Relaxed structures from a DFT study of anatase TiO2 with 1 Ba for Ti and 2 interstitial H in 16 formula units; lowest arrangement found, stress-free

They can include metastable forms, forms that only their symmetry keeps from distorting, and reference structures, such as a clean host or a free molecule. Many lattices were held, and may come from another functional. Learned potentials proposed many of the starting structures, and made any amorphous part.

A crystal, started in the anatase structure (BaTi15H2O32), loosely relaxed in PBEsol with the lattice free:
{"group": "C2", "cell": {"a": 10.741, "b": 10.715, "c": 10.122, "beta": 90.89}, "sites": [["Ba", "2b", 0, 0.7325, 0.5], ["H", "4c", 0.0889, 0.8346, 0.2334], ["O", "4c", 0.0011, 0.0059, 0.196], ["O", "4c", 0.006, 0.5093, 0.801], ["O", "4c", 0.0078, 0.2577, 0.292], ["O", "4c", 0.0256, 0.7704, 0.2507], ["O", "4c", 0.1196, 0.1231, 0.4431], ["O", "4c", 0.1211, 0.3748, 0.9556], ["O", "4c", 0.1225, 0.1302, 0.0456], ["O", "4c", 0.1239, 0.8744, 0.9719], ["O", "4c", 0.1243, 0.3688, 0.5567], ["O", "4c", 0.1252, 0.6264, 0.0308], ["O", "4c", 0.1487, 0.8959, 0.5859], ["O", "4c", 0.16, 0.5905, 0.4125], ["O", "4c", 0.2397, 0.741, 0.8011], ["O", "4c", 0.2413, 0.2492, 0.8044], ["O", "4c", 0.2454, 0.9944, 0.2897], ["O", "4c", 0.2486, 0.9957, 0.7972], ["Ti", "2a", 0, 0.0042, 0], ["Ti", "2a", 0, 0.5027, 0], ["Ti", "2b", 0, 0.2495, 0.5], ["Ti", "4c", 0.1203, 0.3741, 0.7574], ["Ti", "4c", 0.1236, 0.1276, 0.2437], ["Ti", "4c", 0.1326, 0.8799, 0.7761], ["Ti", "4c", 0.1378, 0.6122, 0.2237], ["Ti", "4c", 0.2437, 0.9933, 0.4841], ["Ti", "4c", 0.2471, 0.2512, 0.9992]]}

A crystal, started in the anatase structure (1 Ba, 2 H, 32 O and 15 Ti atoms), loosely relaxed in PBEsol with the lattice free:
50
Lattice="7.5883 0.0001 0.0061 0.0004 7.5034 0.0547 0.0124 0.0648 10.1772" pbc="T T T"
Ti 0.083 0.009 0.034
O 5.712 4.115 0.034
Ti 3.819 0.019 0.062
H 5.704 5.088 0.183
Ti 0.156 3.735 0.304
Ti 3.655 3.742 0.285
O 4.014 1.882 0.534
O 7.439 1.871 0.534
O 1.912 3.637 0.528
O 0.12 5.673 0.597
O 3.742 5.678 0.607
O 0.119 0.02 2.052
O 3.768 0.026 2.082
O 3.865 3.762 2.248
O 0.003 3.757 2.282
Ti 0.047 1.851 2.562
Ti 3.83 1.89 2.587
Ti 3.802 5.649 2.612
Ti 0.055 5.667 2.591
O 5.743 1.852 2.914
O 5.735 5.637 2.917
O 1.937 1.877 3.004
O 1.927 5.657 3.055
O 0.055 1.68 4.539
O 3.795 2.063 4.556
O 3.779 5.425 4.59
O 0.035 5.819 4.583
O 5.177 7.47 4.76
Ti 5.793 1.865 4.85
Ti 5.777 5.554 4.885
Ti 1.977 1.873 5.01
H 4.236 7.473 5.045
Ti 1.965 5.658 5.053
O 5.816 3.713 5.169
O 1.769 3.767 5.53
O 2.181 7.525 5.533
O 5.841 1.367 6.719
O 5.802 5.95 6.79
O 1.931 1.85 7.058
O 1.924 5.696 7.084
Ti 1.88 3.788 7.503
Ba 5.68 3.613 7.709
Ti 2.001 7.538 7.704
Ti 5.799 7.414 7.825
O 3.849 7.502 8.243
O 0.113 7.481 8.264
O 0.443 3.791 8.564
O 3.346 3.802 8.552
O 1.976 0.192 9.711
O 5.759 7.428 9.807

A crystal, started in the anatase structure (BaTi15H2O32), relaxed in PBEsol with the lattice free:
{"group": "C2", "cell": {"a": 10.617, "b": 10.633, "c": 10.233, "beta": 90.0}, "sites": [["Ba", "2a", 0, 0.7402, 0], ["H", "4c", 0.1524, 0.4006, 0.2606], ["O", "4c", 0.0091, 0.7556, 0.247], ["O", "4c", 0.0132, 0.0145, 0.6956], ["O", "4c", 0.0149, 0.269, 0.2071], ["O", "4c", 0.0167, 0.5109, 0.6956], ["O", "4c", 0.1186, 0.1285, 0.0573], ["O", "4c", 0.122, 0.1272, 0.4516], ["O", "4c", 0.1227, 0.3728, 0.5451], ["O", "4c", 0.1234, 0.8743, 0.5326], ["O", "4c", 0.1257, 0.3746, 0.9443], ["O", "4c", 0.1257, 0.626, 0.4649], ["O", "4c", 0.1449, 0.9039, 0.9091], ["O", "4c", 0.1634, 0.5984, 0.0908], ["O", "4c", 0.2151, 0.4625, 0.2903], ["O", "4c", 0.2349, 0.238, 0.6943], ["O", "4c", 0.2368, 0.9899, 0.2068], ["O", "4c", 0.2397, 0.7326, 0.6971], ["Ti", "2a", 0, 0.258, 0], ["Ti", "2b", 0, 0.0044, 0.5], ["Ti", "2b", 0, 0.4991, 0.5], ["Ti", "4c", 0.1173, 0.8735, 0.7243], ["Ti", "4c", 0.123, 0.3785, 0.7429], ["Ti", "4c", 0.1245, 0.1285, 0.2544], ["Ti", "4c", 0.1299, 0.6291, 0.2747], ["Ti", "4c", 0.2412, 0.9994, 0.0124], ["Ti", "4c", 0.2471, 0.2485, 0.4972]]}

A crystal, started in the anatase structure (BaTi15H2O32), relaxed in r2SCAN+rVV10 with the lattice free:
{"group": "C2", "cell": {"a": 10.63, "b": 10.638, "c": 10.205, "beta": 90.73}, "sites": [["Ba", "2b", 0, 0.5236, 0.5], ["H", "4c", 0.1591, 0.8438, 0.2411], ["O", "4c", 0.013, 0.2312, 0.8038], ["O", "4c", 0.0141, 0.7347, 0.8032], ["O", "4c", 0.0167, 0.4894, 0.253], ["O", "4c", 0.0177, 0.9761, 0.2931], ["O", "4c", 0.116, 0.1229, 0.442], ["O", "4c", 0.1221, 0.1193, 0.0488], ["O", "4c", 0.1222, 0.3734, 0.9675], ["O", "4c", 0.1223, 0.873, 0.9555], ["O", "4c", 0.1266, 0.6206, 0.0343], ["O", "4c", 0.1267, 0.8755, 0.5552], ["O", "4c", 0.1405, 0.3499, 0.5887], ["O", "4c", 0.1706, 0.653, 0.4081], ["O", "4c", 0.22, 0.7843, 0.2077], ["O", "4c", 0.2302, 0.0101, 0.8065], ["O", "4c", 0.2365, 0.5149, 0.8013], ["O", "4c", 0.238, 0.2574, 0.2917], ["Ti", "2a", 0, 0.2422, 0], ["Ti", "2a", 0, 0.7465, 0], ["Ti", "2b", 0, 0.9913, 0.5], ["Ti", "4c", 0.1123, 0.3751, 0.774], ["Ti", "4c", 0.1205, 0.8674, 0.7576], ["Ti", "4c", 0.1255, 0.118, 0.2457], ["Ti", "4c", 0.1357, 0.618, 0.2243], ["Ti", "4c", 0.2367, 0.2534, 0.487], ["Ti", "4c", 0.2471, 0.9973, 0.0044]]}

A crystal, started in the anatase structure (BaTi15H2O32), relaxed in LDA with the lattice free:
{"group": "C2", "cell": {"a": 10.508, "b": 10.531, "c": 10.157, "beta": 90.14}, "sites": [["Ba", "2b", 0, 0.5117, 0.5], ["H", "4c", 0.1491, 0.8511, 0.2424], ["O", "4c", 0.0117, 0.4911, 0.2531], ["O", "4c", 0.0147, 0.2313, 0.8044], ["O", "4c", 0.0178, 0.7341, 0.8042], ["O", "4c", 0.0187, 0.9744, 0.2932], ["O", "4c", 0.1169, 0.1202, 0.4423], ["O", "4c", 0.1213, 0.1192, 0.0489], ["O", "4c", 0.1222, 0.8743, 0.9545], ["O", "4c", 0.1238, 0.3727, 0.9677], ["O", "4c", 0.1268, 0.622, 0.0353], ["O", "4c", 0.127, 0.8739, 0.556], ["O", "4c", 0.1428, 0.3452, 0.5907], ["O", "4c", 0.1661, 0.65, 0.4091], ["O", "4c", 0.2127, 0.7888, 0.2108], ["O", "4c", 0.2322, 0.0108, 0.8058], ["O", "4c", 0.2357, 0.2586, 0.2924], ["O", "4c", 0.2371, 0.5169, 0.8029], ["Ti", "2a", 0, 0.2429, 0], ["Ti", "2a", 0, 0.7472, 0], ["Ti", "2b", 0, 0.9896, 0.5], ["Ti", "4c", 0.1171, 0.3748, 0.7752], ["Ti", "4c", 0.1231, 0.8684, 0.7575], ["Ti", "4c", 0.1242, 0.1188, 0.2451], ["Ti", "4c", 0.1315, 0.6199, 0.2256], ["Ti", "4c", 0.2392, 0.2497, 0.4866], ["Ti", "4c", 0.2469, 0.9984, 0.0027]]}
